Relaxed structures: P63/mmc Ti2GaC(0001) on P63mc AlN(10-10)

10 cells of Ti2GaC(0001) on 5 of AlN(10-10), with [14-50] along [2-423]; the film is strained by −0.5% and −4.7% in the plane and +1.5% along its normal. The learned potential PET-MAD placed the film on the substrate, for up to three pairs of terminations. DFT then relaxed up to 6 Å on each side of the interface, with the rest of the substrate held and the rest of the film rigid, and the same atoms of each slab alone.

The interface (70 Al, 20 C, 20 Ga, 70 N and 40 Ti atoms), relaxed in r2SCAN+rVV10:
220
Lattice="-6.2031 4.9718 0 -3.1016 -9.9436 0 0 0 44.8" pbc="T T F"
N -6.205 -6.856 7.232
N -3.103 -6.856 7.232
N -6.205 -1.884 7.232
N -3.103 -1.884 7.232
N -6.205 3.088 7.232
Al -6.206 -5.106 7.428
Al -3.104 -5.106 7.428
Al -6.206 -0.134 7.428
Al -3.104 -0.134 7.428
Al -6.206 4.838 7.428
Al -4.653 -7.439 7.998
Al -7.755 -2.468 7.998
Al -4.653 -2.468 7.998
Al -1.552 -2.468 7.998
Al -4.653 2.504 7.998
N -7.757 -4.367 8.061
N -4.655 -4.367 8.061
N -1.553 -4.367 8.061
N -4.655 0.605 8.061
N -1.553 0.605 8.061
N -4.654 -6.879 9.871
Al -7.755 -4.994 9.907
Al -4.654 -4.994 9.907
N -7.755 -1.907 9.871
N -4.654 -1.907 9.871
N -1.552 -1.907 9.871
Al -7.755 -0.022 9.907
Al -4.654 -0.022 9.907
Al -1.552 -0.023 9.907
N -4.654 3.065 9.871
N -3.103 -9.357 10.758
Al -6.204 -7.454 10.754
Al -3.103 -7.454 10.754
N -6.205 -4.386 10.758
N -3.103 -4.386 10.758
Al -6.204 -2.482 10.754
Al -3.103 -2.482 10.754
N -6.205 0.586 10.758
N -3.103 0.586 10.758
Al -6.204 2.49 10.754
N -6.203 -6.878 12.552
N -3.102 -6.878 12.552
Al -6.203 -4.98 12.552
Al -3.102 -4.98 12.552
N -6.203 -1.906 12.552
N -3.102 -1.906 12.552
Al -6.203 -0.008 12.552
Al -3.102 -0.008 12.552
N -6.203 3.066 12.552
Al -6.203 4.963 12.552
Al -4.652 -7.466 13.447
N -7.754 -4.392 13.447
N -4.652 -4.392 13.447
N -1.551 -4.392 13.447
Al -7.754 -2.494 13.447
Al -4.652 -2.494 13.447
Al -1.551 -2.494 13.447
N -4.652 0.58 13.447
N -1.551 0.58 13.447
Al -4.652 2.478 13.447
N -4.652 -6.878 15.238
Al -7.754 -4.98 15.238
Al -4.652 -4.98 15.238
N -7.754 -1.906 15.238
N -4.652 -1.906 15.238
N -1.551 -1.906 15.238
Al -7.754 -0.008 15.238
Al -4.652 -0.008 15.238
Al -1.551 -0.008 15.238
N -4.652 3.066 15.238
N -3.102 -9.364 16.133
Al -3.102 -7.466 16.133
N -6.203 -4.392 16.133
N -3.102 -4.392 16.133
Al -6.203 -2.494 16.133
Al -3.102 -2.494 16.133
N -6.203 0.58 16.133
N -3.102 0.58 16.133
Al -6.203 2.478 16.133
Al -3.102 2.478 16.133
N -6.203 -6.878 17.924
N -3.102 -6.878 17.924
Al -6.203 -4.98 17.924
Al -3.102 -4.98 17.924
N -6.203 -1.906 17.924
N -3.102 -1.906 17.924
Al -6.203 -0.008 17.924
Al -3.102 -0.008 17.924
N -6.203 3.066 17.924
Al -6.203 4.963 17.924
Al -4.652 -7.466 18.819
N -7.754 -4.392 18.819
N -4.652 -4.392 18.819
N -1.551 -4.392 18.819
Al -7.754 -2.494 18.819
Al -4.652 -2.494 18.819
Al -1.551 -2.494 18.819
N -4.652 0.58 18.819
N -1.551 0.58 18.819
Al -4.652 2.478 18.819
N -4.645 -6.876 20.603
Al -7.744 -4.978 20.625
Al -4.649 -4.981 20.641
N -7.751 -1.899 20.587
N -4.657 -1.903 20.579
N -1.558 -1.901 20.593
Al -7.751 -0.005 20.634
Al -4.661 -0.004 20.628
Al -1.554 -0.001 20.632
N -4.646 3.07 20.597
N -3.087 -9.36 21.523
Al -3.087 -7.47 21.479
Al -6.201 -2.49 21.462
Al -3.115 -2.497 21.461
N -3.118 0.587 21.53
Al -6.204 2.483 21.471
Al -3.097 2.478 21.49
N -6.2 -4.389 21.561
N -3.092 -4.395 21.568
N -6.21 0.592 21.558
N -3.176 -1.876 23.201
N -6.185 -1.85 23.2
N -6.216 3.078 23.224
N -6.181 -6.882 23.265
N -3.047 -6.883 23.254
Al -9.283 -4.976 23.341
Al -6.194 -5.009 23.394
Al -3.087 -4.992 23.401
Al -3.147 0.015 23.355
Al -6.203 0.056 23.404
Al -4.601 -7.527 24.149
Al -7.665 -2.471 24.126
Al -4.684 -2.53 24.126
Al -1.638 -2.343 24.115
N -1.547 0.532 24.175
Al -4.667 2.551 24.182
N -4.659 -4.433 24.325
N -7.749 -4.403 24.362
N -4.657 0.586 24.387
N -1.549 -4.338 24.48
Ti -3.31 -4.54 26.299
Ti -6.054 -3.592 26.344
Ti -6.749 -0.625 26.332
Ti -1.682 0.391 26.259
Ti -8.188 -5.618 26.388
Ti -4.495 1.359 26.44
Ti -2.7 -7.591 26.486
Ti -5.47 -6.568 26.51
Ti -1.078 -2.656 26.547
Ti -3.836 -1.568 26.481
C -2.163 -5.908 27.52
C -5.554 -1.939 27.544
C -4.339 -7.902 27.64
C -4.931 -4.9 27.562
C -7.723 -3.926 27.567
C -2.76 -2.945 27.595
C -0.571 -0.943 27.559
C -3.346 0.07 27.574
C -6.155 0.988 27.582
C -4.007 3.033 27.654
Ti -3.184 -9.247 28.734
Ti -3.793 -6.217 28.749
Ti -6.589 -5.227 28.748
Ti -1.645 -4.291 28.746
Ti -4.428 -3.256 28.732
Ti -7.211 -2.261 28.72
Ti -5.036 -0.306 28.734
Ti -2.228 -1.264 28.751
Ti -2.874 1.7 28.777
Ti -5.666 2.695 28.764
Ga -2.691 -7.579 30.953
Ga -5.483 -6.584 30.953
Ga -8.274 -5.59 30.953
Ga -3.312 -4.596 30.953
Ga -6.103 -3.601 30.953
Ga -1.14 -2.607 30.953
Ga -3.932 -1.613 30.953
Ga -6.723 -0.618 30.953
Ga -1.761 0.376 30.953
Ga -4.552 1.371 30.953
Ti -3.196 -9.235 33.135
Ti -3.816 -6.252 33.135
Ti -6.608 -5.257 33.135
Ti -1.645 -4.263 33.135
Ti -4.437 -3.269 33.135
Ti -7.228 -2.274 33.135
Ti -2.266 -1.28 33.135
Ti -5.057 -0.286 33.135
Ti -2.886 1.703 33.135
Ti -5.677 2.698 33.135
C -4.324 -7.907 34.298
C -2.153 -5.918 34.298
C -4.944 -4.924 34.298
C -7.736 -3.929 34.298
C -2.773 -2.935 34.298
C -5.564 -1.941 34.298
C -0.602 -0.946 34.298
C -3.393 0.048 34.298
C -6.185 1.042 34.298
C -4.014 3.031 34.298
Ti -2.662 -7.576 35.471
Ti -5.453 -6.582 35.471
Ti -8.245 -5.587 35.471
Ti -3.282 -4.593 35.471
Ti -6.073 -3.599 35.471
Ti -1.111 -2.604 35.471
Ti -3.902 -1.61 35.471
Ti -6.694 -0.615 35.471
Ti -1.731 0.379 35.471
Ti -4.523 1.373 35.471
Ga -3.177 -9.237 37.636
Ga -3.797 -6.254 37.636
Ga -6.589 -5.259 37.636
Ga -1.626 -4.265 37.636
Ga -4.418 -3.271 37.636
Ga -7.209 -2.276 37.636
Ga -2.246 -1.282 37.636
Ga -5.038 -0.288 37.636
Ga -2.867 1.701 37.636
Ga -5.658 2.696 37.636

The strained slab of P63/mmc Ti2GaC(0001) alone (20 C, 20 Ga and 40 Ti atoms), relaxed in r2SCAN+rVV10:
80
Lattice="-6.2031 4.9718 0 -3.1016 -9.9436 0 0 0 25.6" pbc="T T F"
Ti -2.634 -7.593 7.178
Ti -5.425 -6.598 7.178
Ti -8.217 -5.604 7.178
Ti -3.254 -4.609 7.178
Ti -6.045 -3.615 7.178
Ti -1.083 -2.621 7.178
Ti -3.874 -1.626 7.178
Ti -6.666 -0.632 7.178
Ti -1.703 0.363 7.178
Ti -4.495 1.357 7.178
C -4.297 -7.925 8.336
C -2.126 -5.936 8.336
C -4.917 -4.942 8.336
C -7.708 -3.947 8.336
C -2.746 -2.953 8.336
C -5.537 -1.959 8.336
C -0.575 -0.964 8.336
C -3.366 0.03 8.336
C -6.158 1.025 8.336
C -3.987 3.013 8.336
Ti -3.167 -9.251 9.511
Ti -3.787 -6.268 9.511
Ti -6.579 -5.273 9.511
Ti -1.616 -4.279 9.511
Ti -4.408 -3.285 9.511
Ti -7.199 -2.29 9.511
Ti -2.237 -1.296 9.511
Ti -5.028 -0.301 9.511
Ti -2.857 1.687 9.511
Ti -5.648 2.682 9.511
Ga -2.676 -7.6 11.722
Ga -5.467 -6.606 11.722
Ga -8.258 -5.612 11.722
Ga -3.296 -4.617 11.722
Ga -6.087 -3.623 11.722
Ga -1.125 -2.628 11.722
Ga -3.916 -1.634 11.722
Ga -6.708 -0.64 11.722
Ga -1.745 0.355 11.722
Ga -4.537 1.349 11.722
Ti -3.18 -9.256 13.904
Ti -3.801 -6.273 13.904
Ti -6.592 -5.279 13.904
Ti -1.63 -4.285 13.904
Ti -4.421 -3.29 13.904
Ti -7.212 -2.296 13.904
Ti -2.25 -1.302 13.904
Ti -5.041 -0.307 13.904
Ti -2.87 1.682 13.904
Ti -5.662 2.676 13.904
C -4.308 -7.929 15.068
C -2.137 -5.94 15.068
C -4.929 -4.945 15.068
C -7.72 -3.951 15.068
C -2.757 -2.957 15.068
C -5.549 -1.962 15.068
C -0.586 -0.968 15.068
C -3.378 0.026 15.068
C -6.169 1.021 15.068
C -3.998 3.01 15.068
Ti -2.646 -7.597 16.24
Ti -5.438 -6.603 16.24
Ti -8.229 -5.609 16.24
Ti -3.266 -4.614 16.24
Ti -6.058 -3.62 16.24
Ti -1.095 -2.626 16.24
Ti -3.887 -1.631 16.24
Ti -6.678 -0.637 16.24
Ti -1.716 0.357 16.24
Ti -4.507 1.352 16.24
Ga -3.161 -9.258 18.405
Ga -3.782 -6.275 18.405
Ga -6.573 -5.281 18.405
Ga -1.611 -4.286 18.405
Ga -4.402 -3.292 18.405
Ga -7.193 -2.298 18.405
Ga -2.231 -1.303 18.405
Ga -5.022 -0.309 18.405
Ga -2.851 1.68 18.405
Ga -5.643 2.674 18.405

The interface (70 Al, 20 C, 20 Ga, 70 N and 40 Ti atoms), relaxed in r2SCAN+rVV10:
220
Lattice="-6.2031 4.9718 0 -3.1016 -9.9436 0 0 0 44.8" pbc="T T F"
N -6.205 -6.856 7.214
N -3.103 -6.856 7.214
N -6.205 -1.884 7.214
N -3.103 -1.884 7.214
N -6.205 3.088 7.214
Al -6.206 -5.106 7.41
Al -3.104 -5.106 7.41
Al -6.206 -0.134 7.41
Al -3.104 -0.134 7.41
Al -6.206 4.838 7.41
Al -4.653 -7.439 7.98
N -7.757 -4.367 8.043
N -4.655 -4.367 8.043
N -1.553 -4.367 8.043
Al -7.755 -2.468 7.98
Al -4.653 -2.468 7.98
Al -1.552 -2.468 7.98
N -4.655 0.605 8.043
N -1.553 0.605 8.043
Al -4.653 2.504 7.98
N -4.654 -6.879 9.853
Al -7.755 -4.994 9.889
Al -4.654 -4.994 9.889
N -7.755 -1.907 9.853
N -4.654 -1.907 9.853
N -1.552 -1.907 9.853
Al -7.755 -0.022 9.889
Al -4.654 -0.022 9.889
Al -1.552 -0.023 9.889
N -4.654 3.065 9.853
N -3.103 -9.357 10.739
Al -6.204 -7.454 10.736
Al -3.103 -7.454 10.736
N -6.205 -4.386 10.739
N -3.103 -4.386 10.739
Al -6.204 -2.482 10.736
Al -3.103 -2.482 10.736
N -6.205 0.586 10.739
N -3.103 0.586 10.739
Al -6.204 2.49 10.736
N -6.203 -6.878 12.534
N -3.102 -6.878 12.534
Al -6.203 -4.98 12.534
Al -3.102 -4.98 12.534
N -6.203 -1.906 12.534
N -3.102 -1.906 12.534
Al -6.203 -0.008 12.534
Al -3.102 -0.008 12.534
N -6.203 3.066 12.534
Al -6.203 4.963 12.534
Al -4.652 -7.466 13.429
N -7.754 -4.392 13.429
N -4.652 -4.392 13.429
N -1.551 -4.392 13.429
Al -7.754 -2.494 13.429
Al -4.652 -2.494 13.429
Al -1.551 -2.494 13.429
N -4.652 0.58 13.429
N -1.551 0.58 13.429
Al -4.652 2.478 13.429
N -4.652 -6.878 15.22
Al -7.754 -4.98 15.22
Al -4.652 -4.98 15.22
N -7.754 -1.906 15.22
N -4.652 -1.906 15.22
N -1.551 -1.906 15.22
Al -7.754 -0.008 15.22
Al -4.652 -0.008 15.22
Al -1.551 -0.008 15.22
N -4.652 3.066 15.22
N -3.102 -9.364 16.115
Al -3.102 -7.466 16.115
N -6.203 -4.392 16.115
N -3.102 -4.392 16.115
Al -6.203 -2.494 16.115
Al -3.102 -2.494 16.115
N -6.203 0.58 16.115
N -3.102 0.58 16.115
Al -6.203 2.478 16.115
Al -3.102 2.478 16.115
N -6.203 -6.878 17.906
N -3.102 -6.878 17.906
Al -6.203 -4.98 17.906
Al -3.102 -4.98 17.906
N -6.203 -1.906 17.906
N -3.102 -1.906 17.906
Al -6.203 -0.008 17.906
Al -3.102 -0.008 17.906
N -6.203 3.066 17.906
Al -6.203 4.963 17.906
Al -4.652 -7.466 18.801
N -7.754 -4.392 18.801
N -4.652 -4.392 18.801
N -1.551 -4.392 18.801
Al -7.754 -2.494 18.801
Al -4.652 -2.494 18.801
Al -1.551 -2.494 18.801
N -4.652 0.58 18.801
N -1.551 0.58 18.801
Al -4.652 2.478 18.801
N -4.653 -6.877 20.581
Al -7.764 -4.985 20.604
Al -4.66 -4.978 20.607
Al -1.553 -4.977 20.598
N -7.754 -1.904 20.582
N -4.655 -1.91 20.588
N -1.545 -1.908 20.59
Al -4.653 -0.012 20.6
Al -1.554 -0.011 20.606
N -4.655 3.063 20.583
N -3.108 -9.369 21.519
Al -3.102 -7.476 21.458
N -6.219 -4.394 21.512
N -3.104 -4.39 21.501
Al -6.209 -2.504 21.471
Al -3.099 -2.494 21.474
N -6.203 0.573 21.499
N -3.107 0.571 21.51
Al -6.197 2.475 21.488
Al -3.103 2.467 21.462
N -6.211 -6.862 23.225
N -3.083 -6.867 23.227
Al -6.25 -4.993 23.322
Al -3.082 -4.987 23.306
N -6.208 -1.936 23.267
N -3.101 -1.904 23.256
Al -6.206 -0.035 23.298
Al -3.118 -0.008 23.336
Al -0.034 0.004 23.349
N -6.179 3.088 23.272
Al -4.65 -7.391 24.105
Al -4.648 -2.568 24.133
Al -1.533 -2.48 24.146
N -4.665 -4.478 24.18
N -1.529 -4.364 24.158
Al -7.774 -2.522 24.15
N -4.686 0.558 24.193
N -1.591 0.69 24.19
Al -4.625 2.456 24.154
N -7.798 -4.402 24.261
Ga -4.674 -4.964 26.163
Ga -4.759 0.334 26.208
Ga -7.542 0.486 26.151
Ga -1.686 0.818 26.225
Ga -7.997 -4.797 26.262
Ga -2.769 -6.762 26.451
Ga -6.447 -2.264 26.498
Ga -3.966 -2.301 26.524
Ga -1.255 -1.759 26.516
Ga -3.722 2.735 26.494
Ti -4.465 -6.918 28.498
Ti -2.279 -4.946 28.538
Ti -0.665 0.008 28.523
Ti -6.246 2.002 28.546
Ti -7.195 -5.891 28.628
Ti -5.062 -3.866 28.579
Ti -7.846 -2.958 28.619
Ti -5.616 -0.936 28.582
Ti -3.466 1.046 28.552
Ti -2.825 -1.936 28.698
C -3.309 -8.237 29.72
C -3.93 -5.265 29.695
C -1.712 -3.297 29.742
C -7.324 -1.273 29.723
C -2.326 -0.273 29.747
C -5.123 0.708 29.747
C -5.76 3.67 29.725
C -6.073 -7.249 29.765
C -6.697 -4.249 29.771
C -4.527 -2.263 29.803
Ti -2.795 -6.584 30.875
Ti -5.56 -5.586 30.898
Ti -8.376 -4.597 30.907
Ti -3.391 -3.623 30.901
Ti -6.2 -2.592 30.918
Ti -1.202 -1.628 30.916
Ti -3.999 -0.606 30.92
Ti -6.799 0.365 30.892
Ti -1.836 1.371 30.895
Ti -4.632 2.362 30.901
Ga -4.455 -6.917 33.115
Ga -7.247 -5.923 33.115
Ga -2.284 -4.929 33.115
Ga -5.075 -3.934 33.115
Ga -7.867 -2.94 33.115
Ga -2.904 -1.946 33.115
Ga -5.696 -0.951 33.115
Ga -0.733 0.043 33.115
Ga -3.525 1.038 33.115
Ga -6.316 2.032 33.115
Ti -2.788 -6.585 35.3
Ti -5.58 -5.591 35.3
Ti -8.371 -4.596 35.3
Ti -3.408 -3.602 35.3
Ti -6.2 -2.608 35.3
Ti -1.237 -1.614 35.3
Ti -4.029 -0.619 35.3
Ti -6.82 0.375 35.3
Ti -1.858 1.37 35.3
Ti -4.649 2.364 35.3
C -3.294 -8.243 36.463
C -6.085 -7.249 36.463
C -3.914 -5.26 36.463
C -6.706 -4.266 36.463
C -1.743 -3.272 36.463
C -4.534 -2.277 36.463
C -7.326 -1.283 36.463
C -2.363 -0.289 36.463
C -5.155 0.706 36.463
C -5.775 3.689 36.463
Ti -4.426 -6.918 37.642
Ti -7.217 -5.923 37.642
Ti -2.255 -4.929 37.642
Ti -5.046 -3.935 37.642
Ti -7.838 -2.94 37.642
Ti -2.875 -1.946 37.642
Ti -5.667 -0.952 37.642
Ti -0.704 0.043 37.642
Ti -3.495 1.037 37.642
Ti -6.287 2.032 37.642

The strained slab of P63/mmc Ti2GaC(0001) alone (20 C, 20 Ga and 40 Ti atoms), relaxed in r2SCAN+rVV10:
80
Lattice="-6.2031 4.9718 0 -3.1016 -9.9436 0 0 0 25.6" pbc="T T F"
Ga -2.795 -6.589 7.164
Ga -5.559 -5.718 7.165
Ga -8.385 -4.596 7.163
Ga -3.418 -3.604 7.164
Ga -6.182 -2.736 7.165
Ga -1.219 -1.745 7.165
Ga -4.038 -0.619 7.164
Ga -6.798 0.251 7.165
Ga -1.836 1.247 7.165
Ga -4.656 2.361 7.164
Ti -4.421 -6.986 9.339
Ti -7.216 -5.978 9.336
Ti -2.253 -4.984 9.337
Ti -5.042 -4.003 9.338
Ti -7.836 -2.995 9.338
Ti -2.874 -2 9.338
Ti -5.662 -1.02 9.338
Ti -0.7 -0.026 9.338
Ti -3.494 0.983 9.338
Ti -6.282 1.963 9.339
C -3.293 -8.309 10.516
C -6.086 -7.311 10.516
C -3.914 -5.326 10.516
C -6.706 -4.328 10.516
C -1.743 -3.333 10.516
C -4.534 -2.343 10.516
C -7.326 -1.345 10.516
C -2.364 -0.35 10.516
C -5.154 0.64 10.516
C -5.775 3.624 10.516
Ti -2.788 -6.652 11.669
Ti -5.579 -5.658 11.669
Ti -8.371 -4.663 11.669
Ti -3.408 -3.669 11.669
Ti -6.199 -2.675 11.669
Ti -1.237 -1.681 11.669
Ti -4.028 -0.686 11.669
Ti -6.82 0.308 11.669
Ti -1.857 1.302 11.669
Ti -4.649 2.298 11.669
Ga -4.462 -6.983 13.88
Ga -7.253 -5.989 13.88
Ga -2.291 -4.995 13.88
Ga -5.082 -4 13.88
Ga -7.874 -3.006 13.88
Ga -2.911 -2.011 13.88
Ga -5.703 -1.017 13.88
Ga -0.74 -0.023 13.88
Ga -3.531 0.972 13.88
Ga -6.323 1.966 13.88
Ti -2.795 -6.651 16.066
Ti -5.586 -5.657 16.066
Ti -8.378 -4.662 16.066
Ti -3.415 -3.668 16.066
Ti -6.207 -2.674 16.066
Ti -1.244 -1.68 16.066
Ti -4.036 -0.685 16.066
Ti -6.827 0.309 16.066
Ti -1.864 1.304 16.066
Ti -4.656 2.298 16.066
C -3.301 -8.309 17.229
C -6.092 -7.315 17.229
C -3.921 -5.326 17.229
C -6.712 -4.332 17.229
C -1.75 -3.338 17.229
C -4.541 -2.343 17.229
C -7.333 -1.349 17.229
C -2.37 -0.355 17.229
C -5.162 0.64 17.229
C -5.782 3.623 17.229
Ti -4.433 -6.984 18.407
Ti -7.224 -5.989 18.407
Ti -2.262 -4.995 18.407
Ti -5.053 -4.001 18.407
Ti -7.844 -3.006 18.407
Ti -2.882 -2.012 18.407
Ti -5.673 -1.018 18.407
Ti -0.711 -0.023 18.407
Ti -3.502 0.971 18.407
Ti -6.294 1.966 18.407
